Relaxed structures: Cmme Pb2OClF(111) on C2/m Ga2O3(100)

1 cell of Pb2OClF(111) on 3 of Ga2O3(100), with [1-10] along [011]; the film is strained by +4.3% and −4.5% in the plane and −0.1% along its normal. The learned potential PET-MAD placed the film on the substrate, for up to three pairs of terminations. DFT then relaxed up to 6 Å on each side of the interface, with the rest of the substrate held and the rest of the film rigid, and the same atoms of each slab alone.

The interface (10 Cl, 10 F, 48 Ga, 82 O and 20 Pb atoms), relaxed in r2SCAN+rVV10:
170
Lattice="3.0397 5.807 0 -6.0793 5.807 0 0 0 56" pbc="T T F"
O -4.56 4.522 6.926
O -1.52 4.522 6.926
O 1.52 4.522 6.926
O -4.562 7.026 6.908
O -1.522 7.026 6.908
O 1.518 7.026 6.908
Ga -3.041 5.777 7.185
Ga -0.002 5.777 7.185
Ga -3.041 11.584 7.185
Ga -1.52 2.866 7.785
Ga -4.56 8.673 7.785
Ga -1.52 8.673 7.785
O 0 2.854 8.847
O -3.04 8.661 8.847
O -0.001 8.661 8.847
O -3.04 5.8 9.075
O 0 5.8 9.075
O -3.04 11.607 9.075
Ga -4.559 5.769 10.09
Ga -1.52 5.769 10.09
Ga 1.52 5.768 10.09
Ga -3.042 2.958 10.796
Ga -0.002 2.958 10.796
Ga -3.042 8.765 10.796
O -1.522 4.153 10.931
O 1.518 4.153 10.931
O -1.522 9.96 10.931
O -1.521 1.573 11
O -4.561 7.38 11
O -1.521 7.38 11
O 0 2.749 12.819
O -3.04 8.556 12.819
O 0 8.556 12.819
O 0 0.141 12.907
O -3.04 5.948 12.907
O 0 5.948 12.907
Ga -4.559 7.16 12.987
Ga -1.52 7.16 12.987
Ga 1.52 7.16 12.987
Ga -3.04 4.341 13.795
Ga 0 4.341 13.795
Ga -3.04 10.148 13.795
O -1.52 4.299 14.834
O 1.52 4.299 14.834
O -1.52 10.106 14.834
O -1.52 1.485 14.918
O -4.559 7.292 14.918
O -1.52 7.292 14.918
Ga 0 1.442 15.956
Ga -3.04 7.249 15.956
Ga 0 7.249 15.956
Ga -4.559 4.431 16.764
Ga -1.52 4.431 16.764
Ga 1.52 4.43 16.764
O -3.04 5.643 16.844
O 0 5.643 16.844
O -3.04 11.45 16.844
O -3.04 3.035 16.932
O 0 3.035 16.932
O -3.04 8.842 16.932
O -1.52 1.599 18.849
O -1.52 4.206 18.761
O 1.52 4.206 18.761
O -4.559 7.405 18.849
O -1.52 7.405 18.849
O -1.52 10.013 18.761
Ga 0 2.811 18.929
Ga -3.04 8.618 18.929
Ga 0 8.618 18.929
Ga -4.559 5.799 19.736
Ga -1.52 5.799 19.736
Ga 1.52 5.799 19.736
O -3.04 5.756 20.775
O 0 5.756 20.775
O -3.04 11.563 20.775
O -3.04 2.942 20.859
O 0 2.942 20.859
O -3.04 8.749 20.859
Ga -1.52 2.9 21.898
Ga -4.559 8.707 21.898
Ga -1.52 8.707 21.898
Ga 0 0.081 22.706
Ga -3.04 5.888 22.706
Ga 0 5.888 22.706
O -4.559 7.1 22.785
O -1.52 7.1 22.785
O 1.52 7.1 22.785
O -4.559 4.492 22.873
O -1.52 4.492 22.873
O 1.52 4.492 22.873
O -3.041 3.083 24.746
O -3.053 5.671 24.702
O 0.005 5.655 24.688
O -3.031 11.476 24.707
O 0.005 3.066 24.791
O -3.044 8.875 24.789
Ga -1.521 4.272 24.865
Ga 1.524 4.269 24.869
Ga -1.523 10.085 24.882
Ga 0.016 7.275 25.578
Ga 0.029 1.457 25.671
Ga -3.083 7.266 25.663
O -1.505 7.222 26.595
O 1.512 7.253 26.639
O -4.565 7.242 26.747
O -4.55 4.376 26.831
O -1.538 4.378 26.8
O 1.523 4.394 26.807
Ga -0.012 4.373 27.808
Ga -3.034 4.356 27.888
Ga -3.04 10.191 27.868
Ga -1.524 1.457 28.532
Ga -1.511 7.311 28.452
O -3.01 8.545 28.723
O 0.007 8.505 28.738
O -0.053 0.201 28.783
O -0.034 2.788 28.813
O -2.989 5.98 28.784
O 0.007 5.969 28.796
Ga -4.557 7.239 28.755
F -4.514 7.312 30.701
Pb 0.803 4.05 31.015
Pb -1.887 6.603 31.252
O -1.314 4.456 31.453
Cl 0.917 6.772 32.238
Cl -2.055 9.479 32.557
F 0.474 3.158 33.2
O -2.714 6.162 33.271
Pb -2.083 3.844 33.414
Pb -4.892 6.627 33.707
Pb -1.57 7.503 34.813
Pb 1.711 4.426 34.963
F -0.718 5.072 35.181
O -3.794 7.964 35.252
Cl -4.521 4.675 36.077
Cl -1.216 1.561 36.275
O 1.136 4.009 37.138
F -1.914 6.898 37.16
Pb -4.36 7.581 37.429
Pb -1.075 4.541 37.61
Pb 2.31 5.36 38.597
Pb -0.479 8.124 38.785
O 0.1 5.887 39.075
F -2.924 8.814 39.051
Cl -0.599 2.535 39.94
Cl -3.381 5.293 40.123
F 2 4.823 41.008
O -1.029 7.741 40.986
Pb -0.446 5.506 41.277
Pb -3.24 8.274 41.459
Pb -2.894 3.285 42.446
Pb -5.683 6.049 42.633
F 0.991 6.739 42.9
O -2.065 9.62 42.923
Cl -2.764 6.267 43.789
Cl 0.534 3.218 43.972
O 2.869 5.659 44.847
F -0.173 8.57 44.881
Pb -2.668 9.19 45.075
Pb 0.653 6.155 45.258
Pb -5.13 6.975 46.45
Pb -1.813 3.953 46.663
O -1.271 1.686 46.828
F -4.367 4.559 46.864
Cl 1.108 4.177 47.637
Cl -1.75 7.012 47.931
O -2.53 3.424 48.715
F -5.562 6.277 48.686
Pb 1.169 7.032 48.923
Pb -1.612 9.657 49.005

The strained slab of Cmme Pb2OClF(111) alone (10 Cl, 10 F, 10 O and 20 Pb atoms), relaxed in r2SCAN+rVV10:
50
Lattice="3.0397 5.807 0 -6.0793 5.807 0 0 0 32" pbc="T T F"
Pb 0.69 3.979 7.064
Pb -2.079 6.6 7.138
O -1.423 4.406 7.356
F -4.486 7.394 7.386
Cl 0.799 6.632 8.133
Cl -2.026 9.457 8.411
F 0.401 3.282 9.2
O -2.689 6.151 9.218
Pb -2.143 3.885 9.396
Pb -4.906 6.678 9.601
Pb -1.568 7.492 10.781
Pb 1.753 4.452 10.965
F -0.739 5.082 11.159
O -3.78 7.987 11.195
Cl -4.497 4.635 12.069
Cl -1.211 1.569 12.245
O 1.141 4.017 13.107
F -1.909 6.906 13.129
Pb -4.355 7.588 13.398
Pb -1.07 4.549 13.58
Pb 2.316 5.368 14.567
Pb -0.473 8.132 14.755
O 0.106 5.895 15.045
F -2.918 8.821 15.021
Cl -0.594 2.543 15.91
Cl -3.375 5.301 16.093
F 2.006 4.831 16.977
O -1.023 7.749 16.956
Pb -0.44 5.513 17.247
Pb -3.234 8.281 17.428
Pb -2.889 3.293 18.415
Pb -5.678 6.056 18.603
F 0.997 6.746 18.869
O -2.059 9.627 18.893
Cl -2.758 6.275 19.758
Cl 0.54 3.226 19.941
O 2.874 5.667 20.816
F -0.168 8.578 20.851
Pb -2.663 9.198 21.044
Pb 0.659 6.162 21.227
Pb -5.125 6.983 22.42
Pb -1.808 3.961 22.632
O -1.266 1.694 22.797
F -4.362 4.567 22.834
Cl 1.114 4.185 23.607
Cl -1.744 7.02 23.901
O -2.524 3.432 24.685
F -5.557 6.285 24.656
Pb 1.174 7.04 24.893
Pb -1.606 9.665 24.975

The interface (10 Cl, 10 F, 48 Ga, 82 O and 20 Pb atoms), relaxed in r2SCAN+rVV10:
170
Lattice="3.0397 5.807 0 -6.0793 5.807 0 0 0 56" pbc="T T F"
O -4.56 4.522 6.928
O -1.52 4.522 6.928
O 1.52 4.522 6.928
O -4.562 7.026 6.909
O -1.522 7.026 6.909
O 1.518 7.026 6.909
Ga -3.041 5.777 7.186
Ga -0.002 5.777 7.186
Ga -3.041 11.584 7.186
Ga -1.52 2.866 7.787
Ga -4.56 8.673 7.787
Ga -1.52 8.673 7.787
O 0 2.854 8.849
O -3.04 8.661 8.849
O -0.001 8.661 8.849
O -3.04 5.8 9.077
O 0 5.8 9.077
O -3.04 11.607 9.077
Ga -4.559 5.769 10.092
Ga -1.52 5.769 10.092
Ga 1.52 5.768 10.092
Ga -3.042 2.958 10.798
Ga -0.002 2.958 10.798
Ga -3.042 8.765 10.798
O -1.522 4.153 10.933
O 1.518 4.153 10.933
O -1.522 9.96 10.933
O -1.521 1.573 11.002
O -4.561 7.38 11.002
O -1.521 7.38 11.002
O 0 2.749 12.821
O -3.04 8.556 12.821
O 0 8.556 12.821
O 0 0.141 12.909
O -3.04 5.948 12.909
O 0 5.948 12.909
Ga -4.559 7.16 12.989
Ga -1.52 7.16 12.989
Ga 1.52 7.16 12.989
Ga -3.04 4.341 13.797
Ga 0 4.341 13.797
Ga -3.04 10.148 13.797
O -1.52 4.299 14.836
O 1.52 4.299 14.836
O -1.52 10.106 14.836
O -1.52 1.485 14.919
O -4.559 7.292 14.919
O -1.52 7.292 14.919
Ga 0 1.442 15.958
Ga -3.04 7.249 15.958
Ga 0 7.249 15.958
Ga -4.559 4.431 16.766
Ga -1.52 4.431 16.766
Ga 1.52 4.43 16.766
O -3.04 5.643 16.846
O 0 5.643 16.846
O -3.04 11.45 16.846
O -3.04 3.035 16.934
O 0 3.035 16.934
O -3.04 8.842 16.934
O -1.52 4.206 18.762
O 1.52 4.206 18.762
O -1.52 10.013 18.762
O -1.52 1.599 18.851
Ga 0 2.811 18.93
O -4.559 7.405 18.851
O -1.52 7.405 18.851
Ga -3.04 8.618 18.93
Ga 0 8.618 18.93
Ga -4.559 5.799 19.738
Ga -1.52 5.799 19.738
Ga 1.52 5.799 19.738
O -3.04 5.756 20.777
O 0 5.756 20.777
O -3.04 11.563 20.777
O -3.04 2.942 20.861
O 0 2.942 20.861
O -3.04 8.749 20.861
Ga -1.52 2.9 21.9
Ga -4.559 8.707 21.9
Ga -1.52 8.707 21.9
Ga 0 0.081 22.707
Ga -3.04 5.888 22.707
Ga 0 5.888 22.707
O -4.559 7.1 22.787
O -1.52 7.1 22.787
O 1.52 7.1 22.787
O -4.559 4.492 22.875
O -1.52 4.492 22.875
O 1.52 4.492 22.875
O -0.005 3.092 24.745
O -3.032 5.671 24.716
O -0.009 5.673 24.703
O -3.038 11.453 24.684
O -3.049 3.081 24.783
O -3.023 8.87 24.783
Ga -1.527 4.286 24.871
Ga 1.53 4.264 24.873
Ga -1.521 10.082 24.894
Ga -0.015 1.465 25.549
Ga -0.037 7.277 25.646
Ga -2.985 7.269 25.676
O 1.524 7.216 26.598
O -4.582 7.265 26.572
O -1.518 4.367 26.81
O 1.54 4.381 26.814
O -1.496 7.269 26.75
O -1.546 10.175 26.858
Ga 0.013 4.342 27.82
Ga -3.043 4.356 27.872
Ga -3.054 10.18 27.933
Ga -4.589 7.242 28.425
Ga -1.503 1.46 28.468
O -3.034 6.052 28.62
O -0.034 0.241 28.742
O 0.088 8.493 28.728
O -0.009 2.732 28.759
Ga -1.522 7.318 28.774
O -3.147 8.55 28.821
O 0.033 5.894 28.886
Cl -4.328 4.586 30.64
O -1.55 7.179 30.763
Pb -0.871 5.006 31.035
F 1.403 4.258 31.122
Pb -3.715 7.784 31.374
Pb -0.457 8.529 32.433
Pb 2.811 5.435 32.636
F 0.203 6.038 32.804
O -2.657 8.954 32.961
Cl -3.354 5.669 33.748
Cl -0.105 2.603 33.93
O 2.207 4.997 34.841
F -0.843 7.907 34.89
Pb -3.266 8.561 35.134
Pb 0.005 5.52 35.288
Pb -5.758 6.369 36.279
Pb -2.468 3.326 36.467
F -1.873 9.823 36.733
O 1.151 6.897 36.757
Cl 0.452 3.545 37.622
Cl -2.33 6.302 37.805
F 0.012 0.025 38.69
O -3.018 2.943 38.668
Pb 0.605 6.515 38.959
Pb -2.189 9.283 39.141
Pb -1.843 4.294 40.127
Pb -4.632 7.058 40.315
F -0.998 1.941 40.582
O -4.053 4.822 40.605
Cl -1.713 7.277 41.47
Cl 1.585 4.227 41.654
F -2.153 3.757 42.538
O -5.182 6.675 42.516
Pb -4.599 4.44 42.807
Pb -1.314 1.401 42.989
Pb -4.042 8.058 43.975
Pb -0.751 4.987 44.206
F -3.177 5.662 44.419
O -0.171 2.745 44.482
Cl 2.175 5.178 45.357
Cl -0.677 7.889 45.623
O -1.307 4.598 46.406
F -4.299 7.556 46.353
Pb -0.69 2.397 46.752
Pb -3.503 5.084 46.898
Pb -2.95 8.651 47.906
Pb -0.301 5.981 47.953
F 0.795 3.483 48.234
O -2.428 6.557 48.213
Cl -3.01 3.144 48.996

The strained slab of Cmme Pb2OClF(111) alone (10 Cl, 10 F, 10 O and 20 Pb atoms), relaxed in r2SCAN+rVV10:
50
Lattice="3.0397 5.807 0 -6.0793 5.807 0 0 0 32" pbc="T T F"
Cl -4.111 4.588 6.683
F 1.212 4.268 7.436
O -1.611 6.985 7.455
Pb -3.733 7.554 7.7
Pb -1.099 4.892 7.766
Pb -0.556 8.459 8.766
Pb 2.708 5.329 8.911
F 0.239 5.998 9.306
O -2.749 8.938 9.254
Cl -3.406 5.674 10.037
Cl -0.148 2.559 10.293
O 2.185 4.984 11.171
F -0.89 7.883 11.232
Pb -3.307 8.559 11.457
Pb -0.019 5.489 11.684
Pb -5.787 6.339 12.643
Pb -2.496 3.296 12.831
O 1.122 6.867 13.121
F -1.901 9.793 13.098
Cl 0.423 3.514 13.986
Cl -2.359 6.272 14.169
O -3.046 2.913 15.032
F 3.023 5.802 15.054
Pb 0.576 6.485 15.323
Pb -2.218 9.253 15.505
Pb -1.872 4.264 16.492
Pb -4.661 7.028 16.679
F -1.026 1.911 16.946
O -4.082 4.792 16.97
Cl -1.742 7.246 17.835
Cl 1.556 4.197 18.018
F -2.182 3.727 18.902
O -5.211 6.645 18.88
Pb -1.588 10.217 19.171
Pb -1.343 1.371 19.353
Pb -4.071 8.027 20.34
Pb -0.78 4.957 20.57
O -0.2 2.715 20.846
F -3.206 5.632 20.784
Cl 2.146 5.148 21.721
Cl -0.705 7.859 21.987
F -4.328 7.526 22.718
O -1.335 4.568 22.77
Pb -0.719 2.367 23.116
Pb -3.531 5.054 23.262
Pb -0.33 5.95 24.317
Pb -2.978 8.621 24.271
F 0.766 3.453 24.598
O -2.457 6.527 24.577
Cl -3.039 3.114 25.36
